Relaxed structures from a DFT study of SiH3(NEt2) adsorbed on bare TiN(100)

They can include metastable forms and reference structures, such as a clean host or a free molecule. Learned potentials proposed many of the starting structures, and made any amorphous part.

A slab (C4H13N53SiTi52), relaxed in r2SCAN+rVV10 with the first 52 atoms held:
123
Lattice="10.77 0 0 0 10.77 0 0 0 27" pbc="T T F"
N 0 0 5
Ti 2.071 0.414 5
N 4.142 0.828 5
Ti 6.213 1.243 5
N 8.285 1.657 5
Ti 10.356 2.071 5
N 1.657 2.485 5
Ti 3.728 2.9 5
N 5.799 3.314 5
Ti 7.87 3.728 5
N 9.941 4.142 5
Ti 1.243 4.557 5
N 3.314 4.971 5
Ti 5.385 5.385 5
N 7.456 5.799 5
Ti 9.527 6.213 5
N 0.828 6.628 5
Ti 2.9 7.042 5
N 4.971 7.456 5
Ti 7.042 7.87 5
N 9.113 8.285 5
Ti 0.414 8.699 5
N 2.485 9.113 5
Ti 4.557 9.527 5
N 6.628 9.941 5
Ti 8.699 10.356 5
Ti 0 0 7.112
N 2.071 0.414 7.112
Ti 4.142 0.828 7.112
N 6.213 1.243 7.112
Ti 8.285 1.657 7.112
N 10.356 2.071 7.112
Ti 1.657 2.485 7.112
N 3.728 2.9 7.112
Ti 5.799 3.314 7.112
N 7.87 3.728 7.112
Ti 9.941 4.142 7.112
N 1.243 4.557 7.112
Ti 3.314 4.971 7.112
N 5.385 5.385 7.112
Ti 7.456 5.799 7.112
N 9.527 6.213 7.112
Ti 0.828 6.628 7.112
N 2.9 7.042 7.112
Ti 4.971 7.456 7.112
N 7.042 7.87 7.112
Ti 9.113 8.285 7.112
N 0.414 8.699 7.112
Ti 2.485 9.113 7.112
N 4.557 9.527 7.112
Ti 6.628 9.941 7.112
N 8.699 10.356 7.112
Ti 2.058 0.401 9.233
N 4.14 0.829 9.234
Ti 6.216 1.25 9.212
N 8.287 1.654 9.235
Ti 10.356 2.056 9.223
N 1.657 2.487 9.237
Ti 3.735 2.9 9.213
N 5.799 3.314 9.233
Ti 7.863 3.729 9.21
N 9.941 4.142 9.236
Ti 1.243 4.57 9.224
N 3.311 4.973 9.237
Ti 5.382 5.377 9.211
N 7.459 5.8 9.234
Ti 9.539 6.237 9.238
N 0.825 6.63 9.243
Ti 2.876 7.044 9.233
N 4.971 7.455 9.233
Ti 7.059 7.872 9.226
N 9.113 8.287 9.246
Ti 0.411 8.699 9.247
N 2.486 9.111 9.237
Ti 4.55 9.528 9.223
N 6.629 9.943 9.233
Ti 8.72 10.344 9.238
N 0.004 10.768 9.241
Ti 4.14 0.844 11.224
Ti 8.273 1.659 11.223
Ti 1.663 2.507 11.227
Ti 5.799 3.313 11.226
Ti 9.934 4.116 11.222
Ti 3.324 4.974 11.229
Ti 7.456 5.779 11.222
Ti 4.992 7.445 11.22
Ti 2.605 9.125 11.242
Ti 6.601 9.955 11.226
Ti 10.767 0.097 11.292
Ti 0.832 6.53 11.295
Ti 8.988 8.277 11.304
N 2.089 0.419 11.367
N 6.214 1.253 11.378
N 10.349 2.082 11.399
N 3.736 2.9 11.377
N 7.862 3.727 11.378
N 1.248 4.545 11.399
N 5.382 5.375 11.377
N 9.513 6.202 11.353
N 2.913 7.042 11.369
N 7.023 7.857 11.39
N 0.428 8.702 11.37
N 4.572 9.535 11.393
N 8.683 10.365 11.353
Si 0.393 8.699 13.117
H 0.701 7.106 13.201
H 0.123 10.299 13.184
H 6.856 9.028 13.629
N 9.494 8.412 13.737
H 1.781 8.959 13.7
H 9.669 6.339 13.808
H 9.007 10.434 13.832
H 8.111 6.952 14.327
C 9.192 7.123 14.393
C 8.812 9.541 14.42
C 7.308 9.369 14.568
H 6.859 10.323 14.848
H 7.033 8.638 15.33
H 9.256 9.706 15.41
C 9.656 7.034 15.839
H 10.731 7.221 15.905
H 9.464 6.033 16.23
H 9.145 7.746 16.488

A slab (C4H13N53SiTi52), relaxed in r2SCAN+rVV10 with the first 52 atoms held:
123
Lattice="10.77 0 0 0 10.77 0 0 0 27" pbc="T T F"
N 0 0 5
Ti 2.071 0.414 5
N 4.142 0.828 5
Ti 6.213 1.243 5
N 8.285 1.657 5
Ti 10.356 2.071 5
N 1.657 2.485 5
Ti 3.728 2.9 5
N 5.799 3.314 5
Ti 7.87 3.728 5
N 9.941 4.142 5
Ti 1.243 4.557 5
N 3.314 4.971 5
Ti 5.385 5.385 5
N 7.456 5.799 5
Ti 9.527 6.213 5
N 0.828 6.628 5
Ti 2.9 7.042 5
N 4.971 7.456 5
Ti 7.042 7.87 5
N 9.113 8.285 5
Ti 0.414 8.699 5
N 2.485 9.113 5
Ti 4.557 9.527 5
N 6.628 9.941 5
Ti 8.699 10.356 5
Ti 0 0 7.112
N 2.071 0.414 7.112
Ti 4.142 0.828 7.112
N 6.213 1.243 7.112
Ti 8.285 1.657 7.112
N 10.356 2.071 7.112
Ti 1.657 2.485 7.112
N 3.728 2.9 7.112
Ti 5.799 3.314 7.112
N 7.87 3.728 7.112
Ti 9.941 4.142 7.112
N 1.243 4.557 7.112
Ti 3.314 4.971 7.112
N 5.385 5.385 7.112
Ti 7.456 5.799 7.112
N 9.527 6.213 7.112
Ti 0.828 6.628 7.112
N 2.9 7.042 7.112
Ti 4.971 7.456 7.112
N 7.042 7.87 7.112
Ti 9.113 8.285 7.112
N 0.414 8.699 7.112
Ti 2.485 9.113 7.112
N 4.557 9.527 7.112
Ti 6.628 9.941 7.112
N 8.699 10.356 7.112
N 0.002 0 9.237
Ti 2.069 0.391 9.233
N 4.14 0.826 9.237
Ti 6.213 1.25 9.213
N 8.284 1.655 9.234
Ti 10.355 2.065 9.223
N 1.658 2.486 9.234
Ti 3.736 2.897 9.211
N 5.799 3.314 9.233
Ti 7.862 3.731 9.212
N 9.94 4.144 9.233
Ti 1.241 4.574 9.226
N 3.313 4.974 9.234
Ti 5.384 5.377 9.21
N 7.459 5.802 9.235
Ti 9.539 6.235 9.238
N 0.826 6.628 9.247
Ti 2.876 7.053 9.238
N 4.971 7.456 9.236
Ti 7.057 7.871 9.223
N 9.115 8.288 9.241
Ti 0.414 8.696 9.246
N 2.484 9.11 9.243
Ti 4.544 9.528 9.224
N 6.627 9.941 9.237
Ti 8.712 10.343 9.233
Ti 10.758 0.121 11.242
Ti 4.138 0.839 11.229
Ti 8.269 1.655 11.224
Ti 1.668 2.508 11.22
Ti 5.8 3.314 11.226
Ti 9.928 4.116 11.226
Ti 3.334 4.971 11.222
Ti 7.454 5.788 11.223
Ti 4.997 7.449 11.223
Ti 6.605 9.948 11.227
Ti 0.837 6.503 11.305
Ti 9.015 8.281 11.291
Ti 2.583 9.117 11.294
N 2.071 0.428 11.369
N 6.212 1.25 11.377
N 10.348 2.087 11.394
N 3.738 2.898 11.377
N 7.86 3.728 11.379
N 1.256 4.538 11.392
N 5.386 5.376 11.378
N 9.518 6.198 11.354
N 2.912 7.028 11.354
N 7.031 7.864 11.399
N 0.411 8.713 11.368
N 4.568 9.533 11.4
N 8.694 10.373 11.367
Si 0.412 8.683 13.114
H 9.583 8.41 13.185
H 2.005 8.992 13.199
H 0.11 4.376 13.646
N 0.705 7.017 13.74
H 0.15 10.075 13.687
H 9.456 6.517 13.827
H 2.777 7.204 13.815
H 2.174 5.651 14.351
C 10.347 6.331 14.421
C 1.994 6.731 14.403
C 10.533 4.831 14.58
H 9.582 4.373 14.861
H 0.495 4.572 15.347
H 10.172 6.781 15.406
C 2.075 7.212 15.844
H 1.883 8.287 15.897
H 3.075 7.029 16.242
H 1.362 6.705 16.496

A slab (C4H13N53SiTi52), relaxed in r2SCAN+rVV10 with the first 52 atoms held:
123
Lattice="10.77 0 0 0 10.77 0 0 0 27" pbc="T T F"
N 0 0 5
Ti 2.071 0.414 5
N 4.142 0.828 5
Ti 6.213 1.243 5
N 8.285 1.657 5
Ti 10.356 2.071 5
N 1.657 2.485 5
Ti 3.728 2.9 5
N 5.799 3.314 5
Ti 7.87 3.728 5
N 9.941 4.142 5
Ti 1.243 4.557 5
N 3.314 4.971 5
Ti 5.385 5.385 5
N 7.456 5.799 5
Ti 9.527 6.213 5
N 0.828 6.628 5
Ti 2.9 7.042 5
N 4.971 7.456 5
Ti 7.042 7.87 5
N 9.113 8.285 5
Ti 0.414 8.699 5
N 2.485 9.113 5
Ti 4.557 9.527 5
N 6.628 9.941 5
Ti 8.699 10.356 5
Ti 0 0 7.112
N 2.071 0.414 7.112
Ti 4.142 0.828 7.112
N 6.213 1.243 7.112
Ti 8.285 1.657 7.112
N 10.356 2.071 7.112
Ti 1.657 2.485 7.112
N 3.728 2.9 7.112
Ti 5.799 3.314 7.112
N 7.87 3.728 7.112
Ti 9.941 4.142 7.112
N 1.243 4.557 7.112
Ti 3.314 4.971 7.112
N 5.385 5.385 7.112
Ti 7.456 5.799 7.112
N 9.527 6.213 7.112
Ti 0.828 6.628 7.112
N 2.9 7.042 7.112
Ti 4.971 7.456 7.112
N 7.042 7.87 7.112
Ti 9.113 8.285 7.112
N 0.414 8.699 7.112
Ti 2.485 9.113 7.112
N 4.557 9.527 7.112
Ti 6.628 9.941 7.112
N 8.699 10.356 7.112
Ti 2.059 0.401 9.232
N 4.141 0.828 9.235
Ti 6.217 1.247 9.215
N 8.287 1.653 9.235
Ti 10.356 2.056 9.223
N 1.657 2.487 9.237
Ti 3.735 2.9 9.213
N 5.8 3.313 9.233
Ti 7.862 3.728 9.209
N 9.941 4.143 9.236
Ti 1.243 4.57 9.224
N 3.311 4.973 9.237
Ti 5.382 5.377 9.211
N 7.458 5.801 9.234
Ti 9.539 6.237 9.238
N 0.825 6.63 9.244
Ti 2.875 7.044 9.233
N 4.971 7.455 9.234
Ti 7.059 7.874 9.228
N 9.113 8.287 9.246
Ti 0.41 8.699 9.248
N 2.486 9.111 9.236
Ti 4.553 9.529 9.225
N 6.629 9.942 9.231
Ti 8.718 10.343 9.239
N 0.003 10.768 9.241
Ti 4.141 0.844 11.224
Ti 8.274 1.659 11.222
Ti 1.664 2.508 11.227
Ti 5.799 3.314 11.226
Ti 9.935 4.116 11.222
Ti 3.324 4.975 11.229
Ti 7.455 5.78 11.221
Ti 4.992 7.445 11.22
Ti 2.605 9.125 11.239
Ti 6.604 9.948 11.234
Ti 10.766 0.098 11.292
Ti 0.829 6.532 11.297
Ti 8.987 8.281 11.302
N 2.089 0.419 11.367
N 6.214 1.255 11.378
N 10.349 2.083 11.399
N 3.736 2.901 11.377
N 7.862 3.728 11.378
N 1.248 4.545 11.4
N 5.382 5.375 11.377
N 9.512 6.202 11.351
N 2.912 7.043 11.371
N 7.023 7.856 11.391
N 0.428 8.703 11.376
N 4.571 9.534 11.393
N 8.688 10.366 11.35
Si 0.38 8.704 13.123
H 0.672 7.105 13.197
H 0.117 10.307 13.178
H 6.988 10.319 13.534
H 1.749 8.95 13.745
H 9.518 6.334 13.751
N 9.484 8.424 13.755
H 6.86 8.601 13.975
H 9.216 10.467 14.124
C 7.269 9.563 14.279
C 9.216 7.132 14.428
C 8.789 9.525 14.465
H 8.132 7.04 14.561
H 6.769 9.866 15.201
H 9.015 9.448 15.533
H 0.238 7.015 15.629
C 9.925 6.958 15.764
H 9.693 5.976 16.182
H 9.63 7.705 16.501

A slab (C4H13N53SiTi52), relaxed in r2SCAN+rVV10 with the first 52 atoms held:
123
Lattice="10.77 0 0 0 10.77 0 0 0 27" pbc="T T F"
N 0 0 5
Ti 2.071 0.414 5
N 4.142 0.828 5
Ti 6.213 1.243 5
N 8.285 1.657 5
Ti 10.356 2.071 5
N 1.657 2.485 5
Ti 3.728 2.9 5
N 5.799 3.314 5
Ti 7.87 3.728 5
N 9.941 4.142 5
Ti 1.243 4.557 5
N 3.314 4.971 5
Ti 5.385 5.385 5
N 7.456 5.799 5
Ti 9.527 6.213 5
N 0.828 6.628 5
Ti 2.9 7.042 5
N 4.971 7.456 5
Ti 7.042 7.87 5
N 9.113 8.285 5
Ti 0.414 8.699 5
N 2.485 9.113 5
Ti 4.557 9.527 5
N 6.628 9.941 5
Ti 8.699 10.356 5
Ti 0 0 7.112
N 2.071 0.414 7.112
Ti 4.142 0.828 7.112
N 6.213 1.243 7.112
Ti 8.285 1.657 7.112
N 10.356 2.071 7.112
Ti 1.657 2.485 7.112
N 3.728 2.9 7.112
Ti 5.799 3.314 7.112
N 7.87 3.728 7.112
Ti 9.941 4.142 7.112
N 1.243 4.557 7.112
Ti 3.314 4.971 7.112
N 5.385 5.385 7.112
Ti 7.456 5.799 7.112
N 9.527 6.213 7.112
Ti 0.828 6.628 7.112
N 2.9 7.042 7.112
Ti 4.971 7.456 7.112
N 7.042 7.87 7.112
Ti 9.113 8.285 7.112
N 0.414 8.699 7.112
Ti 2.485 9.113 7.112
N 4.557 9.527 7.112
Ti 6.628 9.941 7.112
N 8.699 10.356 7.112
Ti 2.072 0.411 9.219
N 4.143 0.828 9.237
Ti 6.215 1.241 9.222
N 8.286 1.654 9.238
Ti 10.357 2.069 9.216
N 1.656 2.487 9.238
Ti 3.728 2.9 9.22
N 5.8 3.314 9.238
Ti 7.87 3.731 9.219
N 9.941 4.146 9.238
Ti 1.241 4.566 9.228
N 3.313 4.972 9.239
Ti 5.383 5.386 9.22
N 7.457 5.801 9.236
Ti 9.532 6.23 9.235
N 0.826 6.627 9.23
Ti 2.887 7.041 9.226
N 4.971 7.457 9.238
Ti 7.058 7.876 9.231
N 9.113 8.284 9.249
Ti 0.399 8.686 9.243
N 2.483 9.111 9.237
Ti 4.561 9.528 9.223
N 6.629 9.941 9.233
Ti 8.7 10.34 9.233
N 0 10.767 9.239
Ti 0.004 0.01 11.225
Ti 4.14 0.829 11.228
Ti 8.285 1.662 11.225
Ti 1.656 2.487 11.228
Ti 5.801 3.313 11.229
Ti 9.942 4.134 11.224
Ti 3.316 4.97 11.23
Ti 7.451 5.793 11.223
Ti 4.965 7.454 11.223
Ti 2.496 9.119 11.225
Ti 6.626 9.949 11.23
Ti 0.832 6.628 11.255
Ti 9.107 8.279 11.322
N 2.073 0.416 11.384
N 6.213 1.247 11.385
N 10.357 2.071 11.386
N 3.729 2.9 11.383
N 7.87 3.727 11.388
N 1.246 4.548 11.383
N 5.383 5.384 11.386
N 9.524 6.201 11.36
N 2.906 7.045 11.384
N 7.032 7.864 11.368
N 0.416 8.706 11.371
N 4.556 9.529 11.385
N 8.697 10.366 11.377
H 0.717 6.713 13.406
H 6.862 9.198 13.443
H 8.879 6.08 13.789
H 7.426 7.063 13.823
N 9.225 8.135 13.829
H 0.937 9.169 13.939
H 9.271 10.215 13.921
Si 0.185 7.911 14.129
C 8.424 6.955 14.264
C 7.259 9.625 14.37
H 7.026 10.69 14.404
C 8.763 9.409 14.454
H 6.716 9.134 15.18
H 9.076 9.462 15.508
H 0.372 7.534 15.561
C 8.294 6.718 15.764
H 7.641 5.857 15.924
H 9.252 6.502 16.234
H 7.848 7.568 16.281

The free adsorbate (C4H13NSi), relaxed in r2SCAN+rVV10:
19
C4H13NSi
Si -0.353 1.735 -1.377
H -1.569 1.564 -2.211
H 0.835 2.03 -2.216
H -0.588 2.934 -0.513
C 1.405 0.379 1.488
C 1.254 -0.005 0.02
N -0.065 0.261 -0.546
C -1.184 -0.456 0.057
C -1.056 -1.969 -0.045
H 2.43 0.208 1.823
H 0.749 -0.213 2.128
H 1.165 1.433 1.641
H 1.985 0.547 -0.577
H 1.5 -1.066 -0.11
H -2.092 -0.141 -0.465
H -1.325 -0.173 1.111
H -0.229 -2.35 0.554
H -1.968 -2.446 0.319
H -0.896 -2.272 -1.081

A slab (C4H13N53SiTi52), relaxed in rev-vdW-DF2 with the first 52 atoms held:
123
Lattice="10.7851 0 0 0 10.7851 0 0 0 27.0378" pbc="T T F"
N 0 0 5.007
Ti 2.074 0.415 5.007
N 4.148 0.829 5.007
Ti 6.222 1.245 5.007
N 8.297 1.659 5.007
Ti 10.37 2.074 5.007
N 1.659 2.489 5.007
Ti 3.733 2.904 5.007
N 5.807 3.319 5.007
Ti 7.881 3.733 5.007
N 9.955 4.148 5.007
Ti 1.245 4.563 5.007
N 3.319 4.978 5.007
Ti 5.393 5.393 5.007
N 7.466 5.807 5.007
Ti 9.54 6.222 5.007
N 0.829 6.637 5.007
Ti 2.904 7.052 5.007
N 4.978 7.466 5.007
Ti 7.052 7.881 5.007
N 9.126 8.297 5.007
Ti 0.415 8.711 5.007
N 2.489 9.126 5.007
Ti 4.563 9.54 5.007
N 6.637 9.955 5.007
Ti 8.711 10.37 5.007
Ti 0 0 7.122
N 2.074 0.415 7.122
Ti 4.148 0.829 7.122
N 6.222 1.245 7.122
Ti 8.297 1.659 7.122
N 10.37 2.074 7.122
Ti 1.659 2.489 7.122
N 3.733 2.904 7.122
Ti 5.807 3.319 7.122
N 7.881 3.733 7.122
Ti 9.955 4.148 7.122
N 1.245 4.563 7.122
Ti 3.319 4.978 7.122
N 5.393 5.393 7.122
Ti 7.466 5.807 7.122
N 9.54 6.222 7.122
Ti 0.829 6.637 7.122
N 2.904 7.052 7.122
Ti 4.978 7.466 7.122
N 7.052 7.881 7.122
Ti 9.126 8.297 7.122
N 0.415 8.711 7.122
Ti 2.489 9.126 7.122
N 4.563 9.54 7.122
Ti 6.637 9.955 7.122
N 8.711 10.37 7.122
N 0.002 0.001 9.249
Ti 2.073 0.392 9.242
Ti 6.221 1.25 9.223
N 8.296 1.657 9.248
Ti 10.369 2.069 9.231
N 1.661 2.489 9.247
Ti 3.74 2.901 9.22
N 5.807 3.319 9.247
Ti 7.874 3.736 9.222
N 9.954 4.149 9.245
Ti 1.242 4.58 9.236
N 3.318 4.98 9.248
Ti 5.392 5.386 9.22
N 7.47 5.81 9.249
Ti 9.553 6.243 9.249
Ti 2.881 7.063 9.248
N 4.978 7.466 9.25
Ti 7.066 7.882 9.232
Ti 4.551 9.54 9.233
Ti 8.723 10.357 9.242
N 4.146 0.827 9.251
N 0.827 6.637 9.259
N 9.128 8.3 9.251
Ti 0.415 8.707 9.259
N 2.487 9.123 9.253
N 6.636 9.955 9.251
Ti 4.145 0.841 11.244
Ti 8.28 1.658 11.238
Ti 1.671 2.509 11.235
Ti 5.808 3.318 11.241
Ti 9.942 4.123 11.238
Ti 3.339 4.976 11.236
Ti 7.464 5.795 11.238
Ti 5.002 7.459 11.237
Ti 6.617 9.963 11.242
Ti 10.772 0.119 11.253
Ti 0.84 6.516 11.319
Ti 9.031 8.29 11.304
Ti 2.585 9.131 11.306
N 2.073 0.428 11.386
N 6.222 1.251 11.391
N 10.362 2.09 11.405
N 3.743 2.901 11.392
N 7.872 3.734 11.393
N 1.257 4.544 11.407
N 5.393 5.384 11.392
N 9.532 6.207 11.373
N 2.916 7.038 11.371
N 7.041 7.875 11.413
N 0.412 8.726 11.383
N 4.576 9.546 11.413
N 8.707 10.387 11.383
Si 0.414 8.697 13.143
H 9.591 8.411 13.203
H 2.019 9.007 13.213
H 0.094 4.358 13.694
H 0.149 10.092 13.725
N 0.717 7.02 13.771
H 2.798 7.212 13.828
H 9.474 6.52 13.864
H 2.197 5.659 14.404
C 2.013 6.748 14.436
C 10.373 6.337 14.463
C 10.556 4.833 14.636
H 9.602 4.382 14.946
H 0.523 4.574 15.397
H 10.196 6.799 15.452
C 2.107 7.259 15.871
H 1.928 8.345 15.906
H 3.116 7.073 16.268
H 1.39 6.771 16.545

A slab (C4H13N53SiTi52), relaxed in vdW-DF2 with the first 52 atoms held:
123
Lattice="11.0371 0 0 0 11.0371 0 0 0 27.6696" pbc="T T F"
N 0 0 5.124
Ti 2.122 0.424 5.124
N 4.245 0.849 5.124
Ti 6.367 1.274 5.124
N 8.491 1.698 5.124
Ti 10.613 2.122 5.124
N 1.698 2.547 5.124
Ti 3.821 2.972 5.124
N 5.943 3.396 5.124
Ti 8.065 3.821 5.124
N 10.188 4.245 5.124
Ti 1.274 4.67 5.124
N 3.396 5.094 5.124
Ti 5.519 5.519 5.124
N 7.641 5.943 5.124
Ti 9.763 6.367 5.124
N 0.849 6.792 5.124
Ti 2.972 7.217 5.124
N 5.094 7.641 5.124
Ti 7.217 8.065 5.124
N 9.339 8.491 5.124
Ti 0.424 8.915 5.124
N 2.547 9.339 5.124
Ti 4.67 9.763 5.124
N 6.792 10.188 5.124
Ti 8.915 10.613 5.124
Ti 0 0 7.288
N 2.122 0.424 7.288
Ti 4.245 0.849 7.288
N 6.367 1.274 7.288
Ti 8.491 1.698 7.288
N 10.613 2.122 7.288
Ti 1.698 2.547 7.288
N 3.821 2.972 7.288
Ti 5.943 3.396 7.288
N 8.065 3.821 7.288
Ti 10.188 4.245 7.288
N 1.274 4.67 7.288
Ti 3.396 5.094 7.288
N 5.519 5.519 7.288
Ti 7.641 5.943 7.288
N 9.763 6.367 7.288
Ti 0.849 6.792 7.288
N 2.972 7.217 7.288
Ti 5.094 7.641 7.288
N 7.217 8.065 7.288
Ti 9.339 8.491 7.288
N 0.424 8.915 7.288
Ti 2.547 9.339 7.288
N 4.67 9.763 7.288
Ti 6.792 10.188 7.288
N 8.915 10.613 7.288
Ti 6.364 1.28 9.435
Ti 10.611 2.118 9.441
Ti 3.83 2.968 9.432
Ti 8.055 3.824 9.433
Ti 5.518 5.511 9.432
Ti 7.236 8.067 9.447
Ti 4.654 9.763 9.449
N 0.002 0.001 9.471
Ti 2.124 0.392 9.463
N 4.243 0.846 9.476
N 8.488 1.695 9.471
N 1.701 2.549 9.471
N 5.943 3.397 9.47
N 10.185 4.246 9.469
Ti 1.272 4.691 9.45
N 3.396 5.098 9.472
N 7.645 5.947 9.475
Ti 9.781 6.398 9.476
N 0.847 6.793 9.488
Ti 2.939 7.236 9.475
N 5.095 7.64 9.476
N 9.342 8.494 9.485
Ti 0.425 8.908 9.503
N 2.545 9.335 9.486
N 6.789 10.188 9.477
Ti 8.928 10.591 9.463
Ti 11.028 0.146 11.505
Ti 4.238 0.871 11.512
Ti 8.463 1.691 11.503
Ti 1.717 2.58 11.498
Ti 5.945 3.396 11.509
Ti 10.163 4.204 11.5
Ti 3.432 5.094 11.501
Ti 7.642 5.924 11.505
Ti 5.13 7.628 11.504
Ti 6.758 10.201 11.51
N 2.12 0.447 11.638
N 6.366 1.282 11.645
N 3.832 2.97 11.645
N 8.055 3.819 11.646
N 5.521 5.509 11.647
N 9.755 6.344 11.625
Ti 0.857 6.632 11.6
N 2.988 7.197 11.623
Ti 9.222 8.497 11.597
Ti 2.663 9.342 11.598
N 8.908 10.636 11.638
N 10.603 2.138 11.659
N 1.286 4.648 11.667
N 7.208 8.059 11.674
N 0.419 8.945 11.697
N 4.679 9.77 11.675
H 9.852 8.582 13.483
Si 0.432 8.863 13.472
H 2.043 9.182 13.488
H 0.065 4.474 14.127
N 0.741 7.173 14.101
H 9.741 6.654 14.231
H 2.84 7.342 14.172
H 0.193 10.129 14.251
H 2.223 5.832 14.806
C 10.635 6.496 14.826
C 2.055 6.914 14.789
C 10.818 4.985 15.052
H 9.873 4.562 15.403
H 0.543 4.755 15.799
H 10.467 6.984 15.794
C 2.163 7.484 16.216
H 2.006 8.567 16.213
H 3.163 7.291 16.612
H 1.442 7.036 16.902
